Relaxed point defects in Sr2SnO4 (Pbam)

Each is one defect in a periodic cell, named by the atoms that it adds and removes. Nearby atoms may have rearranged, and its site needn't be the most stable one. Unless it was free, the lattice is the bulk crystal's, which may come from another functional.

O in place of one Sn atom (O49Sn11Sr24, charge -1, atomic moments summing to 0.8 μB), loosely relaxed in r2SCAN:
84
Lattice="6.0883 -10.1003 0 6.0883 10.1003 0 6.0883 0 10.1146" pbc="T T T"
O 4.387 -5.598 0.033
O 7.833 -4.573 0.016
Sr 5.651 -3.285 0.015
O 4.798 -0.492 0.027
O 7.385 0.495 0.037
Sr 3.514 1.837 0.001
Sr 6.558 3.249 0.013
O 4.35 4.552 0.011
O 7.832 5.536 0.001
O 8.345 -6.933 1.699
Sn 9.131 -5.046 1.679
O 3.802 -3.165 1.685
O 9.938 -3.169 1.688
O 6.856 -1.89 1.679
Sn 6.102 -0.001 1.681
O 5.353 1.888 1.681
O 8.401 3.162 1.684
Sn 9.14 5.056 1.676
O 6.986 8.068 1.69
O 11.358 1.465 1.894
O 11.243 0.018 2.067
Sr 5.639 -3.269 3.347
Sr 8.667 -1.83 3.331
O 4.823 -0.482 3.314
O 7.428 0.492 3.323
Sr 6.579 -6.999 3.424
O 10.44 -5.53 3.371
O 7.838 -4.546 3.356
Sr 11.767 -3.244 3.388
O 10.835 -0.349 3.442
Sr 3.548 1.878 3.392
Sr 6.526 3.272 3.352
O 10.453 4.503 3.364
O 7.831 5.531 3.366
Sr 8.712 8.417 3.418
Sr 9.494 1.867 3.469
O 13.828 0.583 3.971
O 9.919 -3.142 5.036
O 6.888 -1.901 4.986
Sn 6.115 0.003 4.984
O 5.355 1.908 5.015
O 9.899 6.935 5.032
O 8.346 -6.856 5.089
Sn 9.128 -5.01 5.063
O 12.927 -1.871 5.096
O 11.388 1.87 5.142
O 8.341 3.208 5.086
Sn 9.131 5.07 5.065
Sn 12.341 0.073 5.232
O 4.815 -0.506 6.542
O 7.411 0.482 6.567
Sr 9.571 -8.32 6.696
O 10.437 -5.505 6.727
Sr 8.697 -1.797 6.725
Sr 6.495 3.276 6.726
O 10.433 4.553 6.731
O 7.824 5.571 6.725
Sr 11.756 6.872 6.689
O 7.841 -4.53 6.757
Sr 11.751 -3.213 6.766
Sr 14.836 -1.777 6.788
O 10.91 -0.494 6.781
Sr 9.527 1.782 6.813
Sr 12.604 3.273 6.79
O 13.51 0.513 6.943
O 11.4 -8.186 8.347
O 6.872 -1.921 8.342
Sn 6.093 -0.008 8.311
Sn 9.153 -5.054 8.439
O 9.916 -3.18 8.447
O 8.332 3.217 8.427
O 14.474 3.173 8.435
Sn 9.121 5.051 8.423
O 9.906 6.88 8.393
O 12.936 -1.888 8.457
Sn 12.176 -0.002 8.501
O 11.406 1.884 8.458
O 16.668 -0.546 9.458
O 7.646 0.548 9.553
Sr 12.653 -7.081 10.108
Sr 14.775 -1.839 10.088
Sr 8.685 -1.707 10.055
Sr 15.679 1.668 10.073
Sr 11.719 6.948 10.054

O in place of one Sn atom (O49Sn11Sr24, charge -3, atomic moments summing to 0.9 μB), loosely relaxed in r2SCAN:
84
Lattice="6.0883 -10.1003 0 6.0883 10.1003 0 6.0883 0 10.1146" pbc="T T T"
O 7.828 -4.592 0.006
Sr 5.645 -3.248 0.007
Sr 2.535 -1.735 0.006
O 7.392 0.5 0.048
Sr 6.555 3.237 0.014
O 4.359 4.554 0.014
Sr 5.698 6.973 0.003
O 4.801 -0.5 0.052
O 8.349 -6.936 1.685
Sn 9.141 -5.056 1.687
O 3.858 -3.209 1.683
O 9.914 -3.183 1.682
O 6.87 -1.886 1.683
Sn 6.094 -0.008 1.682
O 11.037 0.51 1.702
O 5.341 1.883 1.686
O 11.383 1.885 1.684
O 8.396 3.157 1.685
Sn 9.133 5.049 1.685
O 7.016 7.935 1.683
O 4.804 -0.5 3.314
O 7.392 0.498 3.321
Sr 6.583 -6.971 3.431
O 10.449 -5.545 3.357
O 7.824 -4.588 3.363
Sr 5.642 -3.246 3.359
Sr 11.782 -3.119 3.363
Sr 8.707 -1.844 3.375
Sr 9.58 1.738 3.438
Sr 3.511 1.829 3.381
Sr 6.553 3.245 3.354
O 10.479 4.526 3.372
O 7.845 5.483 3.404
Sr 8.625 8.366 3.362
O 13.767 0.557 3.977
O 10.572 -0.506 4.051
O 6.889 -1.901 5.007
Sn 6.104 -0.009 4.976
O 5.331 1.893 5.005
O 9.912 6.913 5.042
O 8.377 -6.886 5.089
Sn 9.146 -5.044 5.067
O 9.913 -3.208 5.082
O 8.385 3.158 5.067
Sn 9.15 5.038 5.051
O 12.969 -1.902 5.156
Sn 12.206 0.013 5.177
O 11.418 1.928 5.15
O 4.813 -0.498 6.542
O 7.399 0.496 6.556
Sr 9.561 -8.347 6.698
O 10.461 -5.538 6.746
Sr 8.745 -1.779 6.721
Sr 6.528 3.239 6.691
O 10.461 4.561 6.734
O 7.832 5.533 6.73
Sr 11.763 6.877 6.716
O 7.831 -4.57 6.753
Sr 11.762 -3.225 6.767
Sr 14.837 -1.775 6.765
Sr 9.56 1.756 6.785
Sr 12.616 3.235 6.79
O 10.902 -0.498 6.934
O 13.485 0.496 6.926
O 11.421 -8.168 8.329
O 6.879 -1.903 8.329
Sn 6.113 0.012 8.303
Sn 9.151 -5.066 8.432
O 9.912 -3.19 8.442
O 8.377 3.212 8.394
O 14.475 3.155 8.416
Sn 9.146 5.054 8.415
O 9.914 6.888 8.402
O 12.975 -1.899 8.473
Sn 12.192 -0.008 8.507
O 11.415 1.892 8.476
O 16.645 -0.503 9.411
O 7.676 0.558 9.504
Sr 15.674 1.731 10.045
Sr 12.672 -6.976 10.053
O 10.48 -5.576 10.113
Sr 14.797 -1.841 10.105
Sr 9.601 1.828 10.105
O 13.933 5.478 10.08

Sr in place of one O atom (O47Sn12Sr25, charge +2), loosely relaxed in r2SCAN:
84
Lattice="6.0883 -10.1003 0 6.0883 10.1003 0 6.0883 0 10.1146" pbc="T T T"
O 7.848 -4.567 0.005
O 4.618 -0.392 0.019
Sr 1.51 0.652 1.55
O 8.307 -7.038 1.627
Sn 6.075 0.024 1.638
O 11.572 1.572 1.584
O 6.619 8.58 1.574
Sn 9.143 -5.075 1.676
O 3.802 -3.178 1.699
O 9.977 -3.207 1.658
O 6.801 -1.868 1.653
Sn 10.879 -0.479 1.67
O 5.378 1.937 1.676
O 8.434 3.157 1.659
Sn 9.157 5.038 1.691
O 10.431 -5.576 3.332
O 7.837 -4.579 3.305
Sr 5.655 -3.257 3.34
O 4.768 -0.448 3.276
O 7.395 0.509 3.313
Sr 6.593 3.272 3.342
O 10.461 4.533 3.343
O 7.849 5.563 3.346
Sr 6.516 -6.86 3.421
Sr 11.771 -3.227 3.404
Sr 8.624 -1.891 3.362
Sr 9.586 1.808 3.404
Sr 3.649 1.964 3.461
Sr 8.733 8.266 3.473
O 10.793 -0.566 3.82
O 13.794 0.548 3.798
Sn 6.106 0.011 4.89
O 9.939 -3.213 5.033
O 6.849 -1.877 5.023
O 8.386 3.18 5.034
O 8.354 -6.868 5.059
Sn 9.147 -5.039 5.058
O 13.002 -1.904 5.105
O 5.385 1.905 5.051
O 11.45 1.895 5.077
Sn 9.153 5.042 5.053
O 9.942 6.895 5.06
Sn 12.267 0.014 5.162
O 4.718 -0.506 6.451
O 7.37 0.491 6.623
Sr 9.537 -8.278 6.686
O 10.456 -5.564 6.736
O 7.848 -4.524 6.743
Sr 11.773 -3.249 6.74
Sr 8.771 -1.767 6.663
Sr 9.597 1.8 6.709
Sr 6.55 3.239 6.699
Sr 12.62 3.269 6.743
O 10.437 4.524 6.729
O 7.843 5.523 6.742
Sr 11.778 6.84 6.698
Sr 14.789 -1.823 6.787
O 10.897 -0.461 6.831
O 13.514 0.486 6.852
Sn 5.906 -0.067 8.035
O 11.523 -8.242 8.415
Sn 9.162 -5.052 8.379
O 9.934 -3.189 8.394
O 12.894 -1.886 8.449
O 6.969 -1.736 8.413
Sn 12.167 0.014 8.436
O 11.481 1.936 8.387
O 8.336 3.147 8.449
O 14.489 3.185 8.408
Sn 9.138 5.024 8.385
O 9.945 6.86 8.395
O 16.777 -0.573 9.496
Sr 15.645 1.766 10.025
Sr 9.857 2.075 10.022
Sr 11.732 6.86 10.032
Sr 12.531 -6.691 10.05
O 10.432 -5.518 10.102
Sr 11.745 -3.237 10.113
Sr 8.738 -2.035 10.057
Sr 14.698 -1.898 10.064
O 13.415 0.501 10.088
Sr 12.73 3.285 10.105
O 10.448 4.523 10.111
O 13.932 5.589 10.105

Sr in place of one O atom (O47Sn12Sr25, charge +4), loosely relaxed in r2SCAN:
84
Lattice="6.0883 -10.1003 0 6.0883 10.1003 0 6.0883 0 10.1146" pbc="T T T"
Sr 6.473 -6.738 0.002
Sr 5.687 -3.236 0
Sr 8.695 -1.805 0.004
O 4.649 -0.433 0.007
O 7.377 0.513 0.003
Sr 9.568 1.811 0.006
Sr 6.62 3.272 0.006
O 4.362 4.597 0.004
O 7.841 5.548 0.016
Sr 2.626 -2.213 0.188
Sr 3.707 2.257 0.157
O 11.451 1.819 1.635
O 8.286 -6.87 1.688
Sn 9.099 -4.991 1.72
O 9.931 -3.146 1.676
O 6.843 -1.862 1.658
Sn 6.071 -0.001 1.694
O 5.381 1.887 1.731
O 8.367 3.152 1.689
Sn 9.172 4.988 1.738
O 6.869 8.312 1.676
O 3.903 -3.274 1.776
Sn 11.997 -0.071 1.919
O 10.409 -5.58 3.328
O 4.765 -0.484 3.342
O 7.831 5.583 3.341
Sr 6.502 -6.868 3.379
O 7.837 -4.535 3.384
Sr 5.672 -3.267 3.389
Sr 11.755 -3.273 3.372
Sr 8.658 -1.848 3.355
O 7.398 0.473 3.36
O 13.411 0.472 3.406
Sr 3.442 1.788 3.375
Sr 9.512 1.819 3.373
Sr 6.48 3.262 3.369
O 10.417 4.499 3.419
Sr 8.712 8.303 3.421
O 10.759 -0.514 3.466
Sn 9.163 -5.114 5.024
O 9.966 -3.267 5.01
Sn 6.09 0.013 4.96
O 11.426 1.869 5.032
O 8.274 3.254 5.009
Sn 9.078 5.103 5.021
O 8.34 -6.946 5.052
O 6.792 -1.871 5.062
O 12.902 -1.86 5.075
Sn 12.135 -0.004 5.14
O 5.279 1.85 5.063
O 9.898 6.929 5.072
Sr 8.607 -2.172 6.567
Sr 9.666 2.204 6.562
Sr 9.536 -8.27 6.723
O 7.821 -4.558 6.747
Sr 14.72 -1.853 6.749
O 4.685 -0.558 6.672
O 7.348 0.511 6.734
Sr 6.499 3.212 6.741
Sr 11.668 6.816 6.721
O 10.426 -5.585 6.751
Sr 11.746 -3.261 6.76
O 10.766 -0.475 6.799
O 13.451 0.508 6.771
Sr 12.655 3.251 6.751
O 10.417 4.565 6.752
O 7.824 5.542 6.783
Sn 5.835 -0.07 8.236
Sn 9.16 -5.086 8.423
O 9.893 -3.181 8.42
Sr 9.115 0.067 8.382
O 11.321 1.844 8.412
O 14.453 3.158 8.432
Sn 9.109 5.08 8.432
O 9.935 6.947 8.433
O 11.437 -8.263 8.474
O 12.929 -1.847 8.452
Sn 12.258 0.045 8.46
O 8.36 3.112 8.472
O 7.103 -1.58 8.565
O 10.423 -5.556 10.112
O 13.932 -4.526 10.097
O 17.058 -0.497 10.105
Sr 11.72 6.891 10.111

Sr in place of one O atom (O47Sn12Sr25, charge -2), loosely relaxed in r2SCAN:
84
Lattice="6.0883 -10.1003 0 6.0883 10.1003 0 6.0883 0 10.1146" pbc="T T T"
O 4.325 -5.448 0.002
O 4.709 -0.456 0.034
O 7.353 0.491 0.011
O 7.827 5.55 0.015
Sr 7.166 -9.314 1.607
Sn 10.794 -0.8 1.611
O 6.659 8.478 1.609
O 8.281 -7.178 1.697
O 3.741 -3.139 1.671
O 10.193 -2.766 1.702
O 6.846 -1.903 1.667
Sn 6.092 0.006 1.668
O 5.34 1.911 1.675
O 11.457 2.165 1.657
O 8.408 3.163 1.668
Sn 9.139 5.046 1.665
Sn 9.038 -5.081 1.864
Sr 5.595 -3.181 3.343
O 4.79 -0.492 3.321
O 7.381 0.484 3.306
Sr 9.659 1.727 3.323
Sr 6.595 3.23 3.337
O 10.456 4.641 3.31
O 7.824 5.555 3.293
Sr 8.663 8.29 3.406
Sr 6.485 -6.731 3.489
O 10.449 -5.542 3.48
Sr 11.79 -3.256 3.504
Sr 8.604 -1.901 3.464
Sr 3.599 1.882 3.477
O 7.74 -4.528 3.684
O 10.8 -0.645 3.883
O 13.813 0.47 3.868
O 8.429 3.153 4.933
O 6.84 -1.895 5.027
Sn 6.135 0.013 5.008
O 5.38 1.908 5.031
Sn 9.161 5.051 4.965
O 9.9 6.958 5.011
O 8.404 -6.924 5.126
O 9.964 -3.225 5.137
O 11.488 1.876 5.06
Sn 9.153 -5.061 5.192
O 13.027 -1.932 5.17
Sn 12.272 -0.02 5.196
O 7.536 0.506 6.458
O 7.847 5.469 6.516
O 4.91 -0.441 6.645
O 10.469 4.526 6.56
Sr 8.769 -1.757 6.703
Sr 9.619 1.804 6.653
Sr 6.577 3.212 6.674
Sr 11.793 6.827 6.656
Sr 9.631 -8.318 6.771
O 10.475 -5.561 6.814
O 7.848 -4.599 6.823
Sr 11.854 -3.31 6.829
Sr 14.909 -1.706 6.753
Sr 12.647 3.235 6.774
O 10.912 -0.456 6.853
O 13.527 0.518 6.872
Sn 9.121 5.017 8.242
O 6.933 -2.054 8.315
O 8.38 3.119 8.325
O 9.917 6.868 8.274
O 11.421 -8.124 8.392
Sn 9.147 -5.052 8.442
O 9.899 -3.166 8.406
O 12.919 -1.83 8.397
Sn 6.285 0.026 8.384
O 11.468 1.903 8.397
Sn 12.183 0.026 8.461
O 14.5 3.163 8.457
O 13.576 -4.466 9.379
O 16.768 -0.689 9.536
O 10.586 4.48 9.695
Sr 11.724 6.738 9.933
Sr 12.552 -6.603 9.964
Sr 14.643 -2.065 9.988
Sr 8.62 -1.928 10.041
Sr 9.757 2.051 10.002
Sr 11.65 -3.152 10.085
Sr 15.741 1.733 10.099
Sr 12.712 3.224 10.098

Sr in place of one O atom (O47Sn12Sr25, charge -4), loosely relaxed in r2SCAN:
84
Lattice="6.0883 -10.1003 0 6.0883 10.1003 0 6.0883 0 10.1146" pbc="T T T"
O 4.341 -5.527 0.014
O 4.648 -0.414 0.019
Sr 5.712 6.781 0.009
Sn 10.547 -0.438 1.383
O 8.108 -7.67 1.631
O 11.295 1.766 1.621
O 3.901 -3.2 1.69
O 9.991 -3.08 1.731
O 6.812 -1.882 1.659
Sn 6.072 0.037 1.66
O 5.337 1.967 1.691
O 8.356 3.217 1.696
Sn 9.155 5.068 1.694
O 7.209 8.005 1.739
Sr 7.138 -9.788 1.767
Sn 9.174 -4.997 1.887
O 4.815 -0.464 3.3
O 7.361 0.528 3.269
O 10.503 4.564 3.322
Sr 6.554 -6.858 3.37
Sr 5.689 -3.23 3.371
Sr 11.841 -3.106 3.421
Sr 8.674 -1.804 3.428
Sr 9.578 1.76 3.372
Sr 3.588 1.88 3.447
Sr 6.574 3.286 3.373
O 7.894 5.555 3.376
Sr 8.809 8.235 3.497
O 10.545 -5.469 3.567
O 7.79 -4.515 3.637
O 10.95 -0.574 3.657
O 13.924 0.435 4.029
O 6.881 -1.903 5.005
Sn 6.207 0.041 4.979
O 5.385 1.923 5.038
O 11.493 1.88 5.022
O 8.415 3.192 4.977
Sn 9.189 5.053 5.014
O 8.408 -6.871 5.088
O 9.959 -3.132 5.136
O 9.99 6.915 5.083
Sn 9.181 -5.001 5.171
O 13.044 -1.919 5.212
Sn 12.284 -0.014 5.194
O 7.725 0.522 6.248
O 4.974 -0.453 6.541
O 10.479 4.524 6.614
O 7.882 5.497 6.596
Sr 8.699 -1.726 6.744
Sr 9.636 1.849 6.664
Sr 6.576 3.227 6.697
Sr 12.641 3.261 6.718
Sr 11.81 6.844 6.723
Sr 9.613 -8.372 6.751
O 10.48 -5.523 6.787
O 7.872 -4.544 6.801
Sr 11.849 -3.286 6.788
O 10.887 -0.454 6.806
Sr 14.949 -1.625 6.852
O 13.464 0.553 6.885
Sn 9.151 5.041 8.309
O 11.363 -7.983 8.366
Sn 9.171 -5.054 8.423
O 9.949 -3.189 8.401
O 6.858 -2.036 8.417
O 12.869 -1.822 8.418
O 11.434 1.933 8.37
O 8.387 3.137 8.358
O 14.423 3.216 8.37
O 9.957 6.894 8.357
Sn 5.92 -0.002 8.532
Sn 12.139 0.048 8.453
O 16.027 -0.272 8.914
O 13.653 -4.509 9.536
O 10.629 4.522 9.725
Sr 12.591 -6.766 10.048
Sr 14.626 -2 10.001
Sr 15.58 1.906 10.005
Sr 11.705 -3.233 10.085
Sr 8.709 -1.971 10.056
O 13.313 0.583 10.11
Sr 9.727 2.051 10.053
Sr 12.664 3.255 10.08
O 13.978 5.527 10.103

Sr in place of one O atom (O47Sn12Sr25, charge +3, atomic moments summing to 0.7 μB), loosely relaxed in r2SCAN:
84
Lattice="6.0883 -10.1003 0 6.0883 10.1003 0 6.0883 0 10.1146" pbc="T T T"
O 7.859 -4.542 0.018
O 4.626 -0.382 0.006
O 4.36 4.554 0.015
Sr 1.607 0.687 1.546
O 8.303 -7.015 1.629
Sn 11.004 -0.534 1.645
Sn 6.07 0.026 1.64
O 11.577 1.484 1.577
O 6.696 8.569 1.571
Sn 9.147 -5.036 1.676
O 3.809 -3.187 1.696
O 10.013 -3.109 1.654
O 6.796 -1.865 1.651
O 5.376 1.935 1.679
O 8.435 3.152 1.661
Sn 9.16 5.032 1.689
O 10.434 -5.548 3.311
O 7.846 -4.553 3.291
Sr 5.647 -3.254 3.341
O 4.763 -0.44 3.288
O 7.404 0.497 3.315
Sr 6.595 3.259 3.342
O 10.463 4.526 3.344
O 7.854 5.548 3.345
Sr 6.521 -6.854 3.419
Sr 11.777 -3.274 3.417
Sr 8.599 -1.896 3.369
Sr 9.577 1.813 3.395
Sr 3.659 1.986 3.467
Sr 8.734 8.258 3.454
O 10.761 -0.58 3.693
O 13.781 0.556 3.79
Sn 6.103 0.009 4.904
O 8.347 -6.854 5.049
O 9.931 -3.2 5.03
O 6.834 -1.875 5.037
O 8.382 3.174 5.037
Sn 9.14 -5.026 5.062
O 12.967 -1.89 5.069
O 5.383 1.896 5.064
O 11.432 1.871 5.051
Sn 9.149 5.035 5.052
O 9.932 6.891 5.053
Sn 12.268 0.02 5.162
O 4.701 -0.51 6.516
O 7.36 0.484 6.645
Sr 9.525 -8.272 6.681
O 10.453 -5.563 6.726
O 7.841 -4.523 6.744
Sr 11.758 -3.241 6.733
Sr 8.754 -1.78 6.677
Sr 9.586 1.805 6.712
Sr 6.544 3.231 6.708
Sr 12.614 3.262 6.734
O 10.435 4.528 6.736
O 7.833 5.532 6.737
Sr 11.763 6.841 6.693
Sr 14.763 -1.839 6.761
O 10.888 -0.459 6.788
O 13.514 0.482 6.84
Sn 5.912 -0.07 8.069
Sn 9.161 -5.059 8.377
O 9.931 -3.195 8.393
O 12.881 -1.886 8.436
O 6.936 -1.738 8.444
Sn 12.166 0.014 8.424
O 11.481 1.931 8.377
O 14.485 3.181 8.404
Sn 9.13 5.043 8.375
O 9.94 6.881 8.395
O 11.505 -8.273 8.451
O 8.33 3.168 8.455
O 16.793 -0.587 9.664
Sr 15.632 1.788 10.039
Sr 9.865 2.104 10.02
Sr 11.747 6.811 10.017
Sr 12.546 -6.688 10.056
O 10.436 -5.531 10.1
Sr 11.74 -3.24 10.111
Sr 8.748 -2.033 10.064
Sr 14.67 -1.903 10.053
O 13.429 0.491 10.09
Sr 12.734 3.273 10.107
O 13.941 5.575 10.102

Sr in place of one O atom (O47Sn12Sr25, charge +1, atomic moments summing to 0.5 μB), relaxed in r2SCAN:
84
Lattice="6.0883 -10.1003 0 6.0883 10.1003 0 6.0883 0 10.1146" pbc="T T T"
O 7.835 -4.568 0.004
O 4.677 -0.431 0.021
O 8.297 -7.042 1.628
Sr 1.454 0.664 1.569
O 11.528 1.585 1.614
O 6.594 8.57 1.599
Sn 9.136 -5.085 1.666
O 3.777 -3.159 1.677
O 9.969 -3.216 1.656
O 6.81 -1.875 1.655
Sn 10.844 -0.489 1.66
Sn 6.081 0.017 1.658
O 5.354 1.921 1.662
O 8.426 3.163 1.658
Sn 9.145 5.049 1.678
O 10.427 -5.581 3.325
O 7.832 -4.581 3.302
Sr 5.639 -3.242 3.332
O 4.771 -0.463 3.304
O 7.381 0.51 3.319
Sr 6.585 3.261 3.332
O 10.456 4.556 3.335
O 7.837 5.567 3.339
Sr 6.507 -6.841 3.421
Sr 11.765 -3.221 3.401
Sr 8.625 -1.893 3.361
Sr 9.577 1.796 3.402
Sr 3.641 1.946 3.459
Sr 8.715 8.271 3.455
O 10.798 -0.574 3.837
O 13.814 0.533 3.848
Sn 6.114 0.006 4.948
O 9.94 -3.218 5.029
O 6.854 -1.894 5.001
O 5.382 1.91 5.037
O 8.387 3.191 5.019
Sn 9.148 5.055 5.047
O 9.926 6.916 5.048
O 8.355 -6.876 5.054
Sn 9.147 -5.045 5.056
O 13.013 -1.908 5.118
O 11.451 1.895 5.075
Sn 12.271 0.011 5.177
O 4.826 -0.482 6.57
O 7.442 0.499 6.554
Sr 9.572 -8.303 6.696
O 10.456 -5.553 6.729
O 7.849 -4.54 6.726
Sr 11.782 -3.241 6.74
Sr 8.764 -1.77 6.652
Sr 9.599 1.806 6.707
Sr 6.544 3.245 6.683
Sr 12.628 3.263 6.742
O 10.44 4.534 6.714
O 7.841 5.531 6.724
Sr 11.781 6.861 6.689
Sr 14.837 -1.775 6.784
O 10.907 -0.468 6.843
O 13.517 0.493 6.871
Sn 6.103 -0.008 8.189
O 6.939 -1.895 8.34
O 11.445 -8.181 8.37
Sn 9.155 -5.048 8.375
O 9.931 -3.185 8.391
O 12.917 -1.89 8.442
O 11.475 1.931 8.395
O 8.336 3.176 8.421
O 14.478 3.192 8.406
Sn 9.134 5.033 8.374
O 9.93 6.865 8.393
Sn 12.175 0.009 8.451
O 16.817 -0.575 9.545
Sr 12.528 -6.717 10.024
Sr 8.707 -1.979 10.017
Sr 15.644 1.769 10.018
Sr 9.808 2.021 9.998
Sr 11.733 6.856 10.021
O 10.431 -5.511 10.103
Sr 11.727 -3.224 10.111
Sr 14.704 -1.898 10.064
O 13.428 0.503 10.099
Sr 12.707 3.274 10.105
O 10.432 4.51 10.104
O 13.925 5.58 10.104

Sr in place of one O atom (O47Sn12Sr25, charge -3, atomic moments summing to 0.6 μB), loosely relaxed in r2SCAN:
84
Lattice="6.0883 -10.1003 0 6.0883 10.1003 0 6.0883 0 10.1146" pbc="T T T"
O 4.345 -5.519 0.013
O 4.666 -0.418 0.032
O 7.279 0.542 0.007
Sr 7.234 -9.65 1.63
O 8.156 -7.483 1.649
Sn 10.648 -0.524 1.569
O 3.851 -3.186 1.685
O 10.064 -2.973 1.727
O 6.823 -1.885 1.669
Sn 6.075 0.026 1.667
O 11.359 1.782 1.652
O 5.35 1.951 1.691
O 8.387 3.186 1.683
Sn 9.156 5.052 1.68
O 7.052 8.122 1.691
Sn 9.166 -4.977 1.879
O 4.8 -0.463 3.304
O 7.38 0.509 3.305
O 10.488 4.567 3.315
O 7.874 5.55 3.343
Sr 6.54 -6.85 3.404
Sr 5.651 -3.224 3.365
Sr 11.835 -3.16 3.446
Sr 9.589 1.799 3.38
Sr 6.575 3.278 3.356
Sr 8.625 -1.857 3.452
Sr 3.589 1.897 3.456
Sr 8.75 8.254 3.459
O 10.525 -5.487 3.561
O 7.791 -4.515 3.615
O 10.83 -0.577 3.762
O 13.844 0.471 3.931
O 6.857 -1.894 5.025
Sn 6.164 0.036 4.99
O 5.384 1.928 5.026
O 8.405 3.178 4.977
Sn 9.174 5.054 4.998
O 8.395 -6.881 5.099
O 9.951 -3.156 5.133
O 11.472 1.883 5.054
O 9.952 6.931 5.052
Sn 9.172 -5.019 5.177
O 13.032 -1.904 5.188
Sn 12.274 -0.002 5.194
O 7.559 0.513 6.441
O 4.915 -0.439 6.552
O 10.465 4.525 6.584
O 7.865 5.503 6.571
Sr 9.612 -8.345 6.739
Sr 8.714 -1.753 6.74
Sr 9.604 1.814 6.679
Sr 6.563 3.249 6.683
Sr 12.629 3.263 6.746
Sr 11.79 6.832 6.702
O 10.475 -5.531 6.792
O 7.863 -4.557 6.806
Sr 11.841 -3.277 6.792
Sr 14.935 -1.659 6.826
O 10.889 -0.464 6.82
O 13.489 0.535 6.881
O 11.386 -8.02 8.346
O 8.379 3.136 8.342
Sn 9.141 5.035 8.284
O 9.936 6.884 8.331
Sn 9.171 -5.062 8.427
O 9.941 -3.192 8.404
O 6.873 -2.038 8.375
O 12.887 -1.829 8.418
Sn 6.085 0.034 8.41
O 11.445 1.911 8.373
O 14.461 3.187 8.394
Sn 12.149 0.033 8.457
O 16.309 -0.418 9.129
O 13.646 -4.506 9.517
O 10.667 4.502 9.653
Sr 12.587 -6.723 10.021
Sr 8.684 -1.977 10.046
Sr 14.65 -1.989 10.002
Sr 15.649 1.82 10.015
Sr 9.757 2.105 10.039
Sr 11.771 6.764 10.049
Sr 11.702 -3.215 10.089
Sr 12.705 3.23 10.08
O 13.965 5.527 10.109

Sr in place of one Sn atom (O48Sn11Sr25, charge -2), loosely relaxed in r2SCAN:
84
Lattice="6.0883 -10.1003 0 6.0883 10.1003 0 6.0883 0 10.1146" pbc="T T T"
O 7.83 -4.553 0.007
O 4.797 -0.515 0.026
O 7.383 0.512 0.027
O 4.348 4.551 0.007
O 8.336 -6.923 1.684
Sn 9.133 -5.05 1.685
O 3.859 -3.204 1.685
O 9.932 -3.178 1.684
O 6.878 -1.872 1.684
Sn 6.09 -0.001 1.685
Sr 12.179 -0.002 1.684
O 5.302 1.871 1.684
O 11.265 2.179 1.684
O 8.321 3.201 1.684
Sn 9.134 5.049 1.685
O 7.004 7.918 1.684
O 4.796 -0.514 3.342
O 7.384 0.512 3.342
Sr 6.493 -6.863 3.39
O 10.437 -5.55 3.361
O 7.83 -4.554 3.362
Sr 5.657 -3.225 3.369
Sr 11.775 -3.242 3.391
Sr 8.711 -1.828 3.382
Sr 3.468 1.825 3.382
Sr 9.591 1.829 3.392
Sr 6.524 3.224 3.37
O 10.436 4.59 3.41
O 7.832 5.509 3.408
Sr 8.678 8.271 3.393
O 10.714 -0.491 3.718
O 13.643 0.489 3.718
O 6.879 -1.881 5.031
Sn 6.09 -0.003 5.013
O 5.302 1.878 5.031
O 8.359 -6.901 5.075
Sn 9.135 -5.051 5.061
O 9.909 -3.201 5.075
O 12.952 -1.905 5.124
Sn 12.18 -0.001 5.129
O 11.404 1.901 5.124
O 8.357 3.174 5.071
Sn 9.131 5.049 5.063
O 9.912 6.922 5.071
O 4.791 -0.501 6.633
O 7.389 0.499 6.633
Sr 9.556 -8.309 6.726
O 10.444 -5.546 6.738
O 7.824 -4.558 6.738
Sr 8.712 -1.795 6.727
Sr 6.517 3.232 6.723
O 10.443 4.556 6.744
O 7.823 5.543 6.745
Sr 11.752 6.868 6.724
Sr 11.751 -3.235 6.758
Sr 14.801 -1.794 6.755
O 10.88 -0.502 6.848
O 13.477 0.499 6.849
Sr 9.556 1.791 6.757
Sr 12.605 3.23 6.76
O 11.405 -8.198 8.358
Sn 9.135 -5.051 8.42
O 9.912 -3.177 8.411
O 6.865 -1.905 8.359
Sn 6.09 -0.002 8.352
O 8.359 3.199 8.408
O 14.445 3.175 8.411
Sn 9.133 5.049 8.422
O 9.908 6.899 8.407
O 12.966 -1.88 8.451
Sn 12.178 0 8.469
O 11.389 1.878 8.452
O 16.802 -0.491 9.764
O 7.555 0.488 9.763
Sr 12.581 -6.862 10.092
O 10.436 -5.511 10.073
Sr 11.744 -3.226 10.113
Sr 8.679 -1.83 10.091
Sr 14.8 -1.828 10.1
Sr 9.556 1.825 10.101
Sr 15.679 1.827 10.09
Sr 12.612 3.223 10.113
O 13.921 5.508 10.073
Sr 11.775 6.859 10.092
